Relaxed structures from a DFT study of the reaction Ga (adatom) + In (top layer) → Ga (top layer) + In (adatom) (incorporation of an adatom) on clean InP(110)

They can include metastable forms, forms that only their symmetry keeps from distorting, and reference structures, such as a clean host or a free molecule. Many lattices were held, and may come from another functional. Learned potentials proposed many of the starting structures, and made any amorphous part.

A slab (1 Ga, 12 H, 30 In and 30 P atoms, net moment 1 μB), relaxed in r2SCAN+rVV10 with the first 24 atoms held:
73
Lattice="12.4857 0 0 0 11.7716 0 0 0 25" pbc="T T F"
H 0 1.01 6
H 4.162 1.01 6
H 8.324 1.01 6
H 0 6.896 6
H 4.162 6.896 6
H 8.324 6.896 6
H 2.081 3.589 6.261
H 6.243 3.589 6.261
H 10.405 3.589 6.261
H 2.081 9.475 6.261
H 6.243 9.475 6.261
H 10.405 9.475 6.261
In 0 0 7.429
In 4.162 0 7.429
In 8.324 0 7.429
P 2.081 4.414 7.429
P 6.243 4.414 7.429
P 10.405 4.414 7.429
In 0 5.886 7.429
In 4.162 5.886 7.429
In 8.324 5.886 7.429
P 2.081 10.3 7.429
P 6.243 10.3 7.429
P 10.405 10.3 7.429
P 4.162 1.376 9.531
P 8.327 1.382 9.545
P 12.484 1.381 9.545
In 6.241 2.849 9.458
In 2.084 2.85 9.46
In 10.406 2.866 9.486
P 4.162 7.292 9.526
P 8.331 7.279 9.533
P 12.475 7.28 9.532
In 2.069 8.752 9.482
In 6.253 8.754 9.484
In 10.403 8.768 9.491
P 2.08 4.329 11.546
P 6.244 4.325 11.547
P 10.404 4.316 11.6
In 4.164 5.803 11.564
In 8.322 5.806 11.589
In 12.482 5.806 11.587
P 2.073 10.165 11.61
P 6.252 10.166 11.612
P 10.406 10.188 11.624
In 4.161 11.626 11.563
In 0.008 11.675 11.608
In 8.317 11.676 11.609
P 4.165 1.317 13.616
In 2.152 2.839 13.627
In 6.18 2.836 13.63
P 0.027 1.41 13.695
P 8.306 1.41 13.697
In 10.41 2.849 13.727
P 0.037 7.28 13.689
P 4.167 7.275 13.682
P 8.296 7.28 13.69
In 10.411 8.732 13.776
In 2.115 8.814 13.826
In 6.22 8.815 13.829
Ga 4.167 5.484 15.123
In 0.004 5.37 15.323
In 8.328 5.368 15.321
In 0.029 11.266 15.358
In 8.302 11.266 15.358
P 2.294 4.275 15.796
P 6.04 4.271 15.798
In 4.165 11.629 15.756
P 10.41 4.104 15.992
P 10.408 10.048 15.971
P 2.119 10.086 16.021
P 6.212 10.087 16.024
In 4.161 2.536 17.296

A slab (1 Ga, 12 H, 30 In and 30 P atoms, net moment 1 μB), relaxed in r2SCAN+rVV10 with the first 24 atoms held:
73
Lattice="12.4857 0 0 0 11.7716 0 0 0 25" pbc="T T F"
H 0 1.01 6
H 4.162 1.01 6
H 8.324 1.01 6
H 0 6.896 6
H 4.162 6.896 6
H 8.324 6.896 6
H 2.081 3.589 6.261
H 6.243 3.589 6.261
H 10.405 3.589 6.261
H 2.081 9.475 6.261
H 6.243 9.475 6.261
H 10.405 9.475 6.261
In 0 0 7.429
In 4.162 0 7.429
In 8.324 0 7.429
P 2.081 4.414 7.429
P 6.243 4.414 7.429
P 10.405 4.414 7.429
In 0 5.886 7.429
In 4.162 5.886 7.429
In 8.324 5.886 7.429
P 2.081 10.3 7.429
P 6.243 10.3 7.429
P 10.405 10.3 7.429
P 0.009 1.383 9.54
P 4.157 1.383 9.536
P 8.324 1.401 9.522
In 2.081 2.867 9.479
In 6.234 2.86 9.471
In 10.417 2.862 9.48
P 0.002 7.275 9.538
P 4.156 7.273 9.546
P 8.327 7.271 9.527
In 6.246 8.74 9.471
In 2.079 8.755 9.485
In 10.404 8.75 9.477
P 2.08 4.276 11.607
P 6.232 4.297 11.575
P 10.421 4.296 11.591
In 0.009 5.781 11.585
In 4.153 5.772 11.591
In 8.327 5.753 11.56
P 2.088 10.185 11.614
P 6.243 10.19 11.584
P 10.407 10.229 11.574
In 0.017 11.694 11.609
In 4.168 11.675 11.589
In 8.312 11.697 11.569
P 8.311 1.493 13.621
P 8.337 7.221 13.612
P 4.2 1.36 13.696
P 12.472 1.399 13.718
P 4.17 7.211 13.724
P 12.473 7.28 13.665
In 2.092 8.7 13.736
In 6.273 8.677 13.67
In 10.371 8.725 13.655
In 2.115 2.844 13.777
In 6.219 2.968 13.788
In 10.404 2.957 13.803
Ga 4.18 5.402 15.213
In 8.319 11.38 15.228
In 0.028 5.387 15.347
In 0.034 11.237 15.333
In 4.134 11.221 15.333
In 8.294 5.717 15.711
P 2.243 4.286 15.888
P 6.105 4.329 15.922
P 6.316 10.023 15.896
P 10.335 10.039 15.896
P 10.394 4.215 16.007
P 2.081 9.952 16.002
In 8.31 8.335 17.333

A slab (1 Ga, 12 H, 30 In and 30 P atoms, net moment 1 μB), relaxed in r2SCAN+rVV10 with the first 24 atoms held:
73
Lattice="12.4857 0 0 0 11.7716 0 0 0 25" pbc="T T F"
H 0 1.01 6
H 4.162 1.01 6
H 8.324 1.01 6
H 0 6.896 6
H 4.162 6.896 6
H 8.324 6.896 6
H 2.081 3.589 6.261
H 6.243 3.589 6.261
H 10.405 3.589 6.261
H 2.081 9.475 6.261
H 6.243 9.475 6.261
H 10.405 9.475 6.261
In 0 0 7.429
In 4.162 0 7.429
In 8.324 0 7.429
P 2.081 4.414 7.429
P 6.243 4.414 7.429
P 10.405 4.414 7.429
In 0 5.886 7.429
In 4.162 5.886 7.429
In 8.324 5.886 7.429
P 2.081 10.3 7.429
P 6.243 10.3 7.429
P 10.405 10.3 7.429
P 4.164 1.402 9.52
P 8.331 1.384 9.539
P 12.483 1.383 9.539
In 2.071 2.861 9.474
In 6.255 2.861 9.474
In 10.407 2.867 9.486
P 4.163 7.269 9.532
P 8.332 7.273 9.541
P 12.481 7.274 9.539
In 2.083 8.744 9.471
In 6.244 8.74 9.47
In 10.407 8.76 9.488
P 2.071 4.292 11.584
P 6.262 4.29 11.586
P 10.411 4.275 11.621
In 4.166 5.744 11.562
In 8.337 5.775 11.587
In 12.483 5.778 11.585
P 2.091 10.201 11.58
P 6.242 10.197 11.579
P 10.41 10.214 11.604
In 0.014 11.695 11.608
In 4.169 11.689 11.559
In 8.318 11.693 11.606
P 4.174 1.451 13.624
P 0.055 1.393 13.723
P 8.291 1.391 13.72
P 4.172 7.166 13.656
P 0.013 7.276 13.663
P 8.333 7.275 13.665
In 2.135 8.689 13.662
In 6.21 8.686 13.661
In 10.416 8.734 13.719
In 10.415 2.835 13.791
In 2.119 2.963 13.801
In 6.227 2.962 13.807
In 4.183 11.346 15.247
In 8.357 11.219 15.328
In 12.483 11.221 15.33
In 0.052 5.394 15.356
In 8.287 5.395 15.359
Ga 4.169 5.71 15.552
P 2.252 4.334 15.943
P 6.087 4.336 15.947
P 2.166 10.002 15.904
P 6.192 9.996 15.906
P 10.412 4.175 15.977
P 10.421 9.96 15.994
In 4.171 8.119 17.2

A slab (1 Ga, 12 H, 30 In and 30 P atoms, net moment 1 μB), relaxed in r2SCAN+rVV10 with the first 24 atoms held:
73
Lattice="12.4857 0 0 0 11.7716 0 0 0 25" pbc="T T F"
H 0 1.01 6
H 4.162 1.01 6
H 8.324 1.01 6
H 0 6.896 6
H 4.162 6.896 6
H 8.324 6.896 6
H 2.081 3.589 6.261
H 6.243 3.589 6.261
H 10.405 3.589 6.261
H 2.081 9.475 6.261
H 6.243 9.475 6.261
H 10.405 9.475 6.261
In 0 0 7.429
In 4.162 0 7.429
In 8.324 0 7.429
P 2.081 4.414 7.429
P 6.243 4.414 7.429
P 10.405 4.414 7.429
In 0 5.886 7.429
In 4.162 5.886 7.429
In 8.324 5.886 7.429
P 2.081 10.3 7.429
P 6.243 10.3 7.429
P 10.405 10.3 7.429
P 0.001 1.375 9.535
P 4.165 1.381 9.54
P 8.319 1.382 9.544
In 2.076 2.849 9.461
In 6.243 2.86 9.472
In 10.409 2.854 9.472
P 4.168 7.275 9.54
P 8.321 7.277 9.535
P 12.482 7.298 9.516
In 2.091 8.754 9.484
In 6.244 8.756 9.485
In 10.393 8.763 9.489
P 2.078 4.325 11.549
In 12.482 5.807 11.549
P 6.243 4.301 11.587
P 10.402 4.323 11.57
In 4.167 5.791 11.592
In 8.315 5.798 11.589
P 2.097 10.171 11.608
P 6.241 10.152 11.631
P 10.392 10.204 11.602
In 0.011 11.652 11.59
In 4.172 11.655 11.585
In 8.303 11.677 11.607
P 0.018 1.36 13.645
In 2.079 2.845 13.644
P 12.48 7.359 13.597
P 4.153 1.366 13.672
P 8.32 1.407 13.699
In 6.213 2.849 13.72
In 10.443 2.836 13.666
P 4.134 7.194 13.748
P 8.365 7.271 13.689
In 6.234 8.69 13.793
In 2.087 8.803 13.812
In 10.413 8.845 13.8
Ga 4.189 5.363 15.195
In 0.052 5.496 15.228
In 8.269 5.355 15.32
In 4.149 11.251 15.362
In 8.335 11.262 15.358
In 0.015 11.584 15.722
P 2.18 4.258 15.82
P 6.087 4.21 15.911
P 10.489 4.169 15.9
P 6.245 10.024 15.98
P 2.062 10.063 16.018
P 10.432 10.087 16.014
In 0.083 2.488 17.268
